Orthorhombic Cs2RbTaS2Se2 from first principles

Cs2RbTaS2Se2 was built from Rb3TaS2Se2 (Fmm2; itself a constructed crystal) by replacing 66.7% of the Rb by Cs in an ordered pattern, then rearranging the Rb and Cs atoms into a pattern of space group Cmm2.

How was it computed?
The geometry is from HSE06 (VASP, 450 eV cutoff) under symmetry constraints. Values from r2SCAN (VASP) and the machine-learned potential PET-OMat-S follow a separate relaxation.

Computing times, on virtual CPUs of a shared Intel Xeon server
Method | k-points | One run
HSE06 (VASP) | 2×2×2 | 7 min on 16 CPUs
r2SCAN (VASP) | 3×3×3 | 3.1 min on 6 CPUs
v2-sregTM (VASP) | 3×3×3 | 6.1 min on 2 CPUs
PET-OMat-S | n/a | under 1 s on 1 CPU
One run is the wall time to compute the 16-atom cell from scratch, at fixed geometry with those k-points, plus any analysis of its bands, orbitals and charges, which differs between methods. Semilocal runs correct the energies, forces and stresses of HSE06 (VASP) for a coarse k-mesh, and a single run's time leaves them out.

The formation energy's elemental references include the S8 molecule. The HSE06 k-mesh is coarse, which can put its gap about 0.05 eV off.

Where are the atoms?
The crystal is orthorhombic, Cmm2 (No. 35), with a = 10.581 Å, b = 13.104 Å, c = 8.893 Å. Its sites are S 4d (0.1718, 0, 0.663), 4d (0.3303, 0, 0.148); Se 4e (0, 0.1568, 0.368), 4e (0, 0.3435, 0.850); Cs 2a (0, 0, 0.002), 2b (0, 1/2, 0.491), 4c (1/4, 1/4, 0.114); Rb 4c (1/4, 1/4, 0.620); Ta 2a (0, 0, 0.514), 2b (0, 1/2, 0.996).

What does the calculation predict?
Property | HSE06 | r2SCAN | PET-OMat-S
Band gap (eV) | 3.41 | 2.86 | n/a
Formation energy (eV/atom) | −1.330 | −1.434 | −1.230
Volume per atom (Å³) | 38.53 | 38.02 | 39.36
Harmonic-mean electron mass (m_e) | n/a | 1.033 | n/a
Harmonic-mean hole mass (m_e) | n/a | 2.02 | n/a

In HSE06 the gap is direct in this ordered cell; the valence edge is mainly Se p and S p; the conduction edge is mainly Ta d.

What is known of its stability?
At 0 K, PET-OMat-S finds a vibration that is very soft or unstable.